Relaxed crystal structures

TlDyTe4 (P4/nbm), relaxed in r2SCAN:
{"group": "P4/nbm", "origin": 2, "cell": {"a": 6.842, "c": 8.637}, "sites": [["Tl", "2a", 0.25, 0.25, 0], ["Dy", "2b", 0.25, 0.25, 0.5], ["Te", "8m", 0.105, 0.895, 0.2871]]}

TlCu2Te2 (I4/mmm), relaxed in r2SCAN:
{"group": "I4/mmm", "cell": {"a": 4.015, "c": 15.522}, "sites": [["Tl", "2a", 0, 0, 0], ["Cu", "4d", 0, 0.5, 0.25], ["Te", "4e", 0, 0, 0.3577]]}

Tl2HgSnTe4 (I-42m), relaxed in r2SCAN:
{"group": "I-42m", "cell": {"a": 8.629, "c": 7.29}, "sites": [["Tl", "4c", 0, 0.5, 0], ["Hg", "2b", 0, 0, 0.5], ["Sn", "2a", 0, 0, 0], ["Te", "8i", 0.1787, 0.1787, 0.2386]]}

CsTlIn2Te4 (I422), relaxed in r2SCAN:
{"group": "I422", "cell": {"a": 8.952, "c": 7.443}, "sites": [["Tl", "2a", 0, 0, 0], ["Cs", "2b", 0, 0, 0.5], ["In", "4c", 0, 0.5, 0], ["Te", "8j", 0.1691, 0.6691, 0.25]]}

LiTlMgTe2 (I-4m2), relaxed in r2SCAN:
{"group": "I-4m2", "cell": {"a": 4.511, "c": 14.872}, "sites": [["Tl", "2a", 0, 0, 0], ["Li", "2c", 0, 0.5, 0.25], ["Mg", "2d", 0, 0.5, 0.75], ["Te", "4e", 0, 0, 0.3617]]}

LiTlHgTe2 (I-4m2), relaxed in r2SCAN:
{"group": "I-4m2", "cell": {"a": 4.487, "c": 15.075}, "sites": [["Tl", "2a", 0, 0, 0], ["Li", "2c", 0, 0.5, 0.25], ["Hg", "2d", 0, 0.5, 0.75], ["Te", "4e", 0, 0, 0.3688]]}

LiTlMgTe2 (P42/mmc), relaxed in r2SCAN:
{"group": "P4_2/mmc", "cell": {"a": 4.511, "c": 14.871}, "sites": [["Tl", "2c", 0, 0.5, 0], ["Li", "2e", 0, 0, 0.25], ["Mg", "2f", 0.5, 0.5, 0.25], ["Te", "4i", 0, 0.5, 0.3617]]}

LiTlMgTe2 (Pmm2), relaxed in r2SCAN:
{"group": "Pmm2", "cell": {"a": 4.517, "b": 14.907, "c": 4.548}, "sites": [["Tl", "1c", 0.5, 0, 0.06], ["Tl", "1b", 0, 0.5, 0.6571], ["Li", "2g", 0, 0.248, 0.0351], ["Mg", "2h", 0.5, 0.2494, 0.5371], ["Te", "2h", 0.5, 0.3591, 0.0362], ["Te", "2g", 0, 0.138, 0.5347]]}

Li3TlHg2Te4 (I-4m2), relaxed in r2SCAN:
{"group": "I-4m2", "cell": {"a": 4.54, "c": 28.478}, "sites": [["Tl", "2a", 0, 0, 0], ["Li", "2c", 0, 0.5, 0.25], ["Li", "4f", 0, 0.5, 0.1298], ["Hg", "4f", 0, 0.5, 0.8678], ["Te", "4e", 0, 0, 0.1927], ["Te", "4e", 0, 0, 0.4305]]}

Li3TlHg2Te4 (P-3m1), relaxed in r2SCAN:
{"group": "P-3m1", "cell": {"a": 4.625, "c": 15.467}, "sites": [["Tl", "1a", 0, 0, 0], ["Li", "1b", 0, 0, 0.5], ["Li", "2d", "1/3", "2/3", 0.3456], ["Hg", "2d", "1/3", "2/3", 0.7828], ["Te", "2d", "1/3", "2/3", 0.1414], ["Te", "2d", "1/3", "2/3", 0.6025]]}

Li3TlHg2Te4 (R3m), relaxed in r2SCAN:
{"group": "R3m", "cell": {"a": 4.643, "c": 48.049}, "sites": [["Tl", "3a", 0, 0, 0.6156], ["Li", "3a", 0, 0, 0.0617], ["Li", "3a", 0, 0, 0.7695], ["Li", "3a", 0, 0, 0.8893], ["Hg", "3a", 0, 0, 0.3561], ["Hg", "3a", 0, 0, 0.1809], ["Te", "3a", 0, 0, 0.0008], ["Te", "3a", 0, 0, 0.416], ["Te", "3a", 0, 0, 0.8275], ["Te", "3a", 0, 0, 0.2411]]}
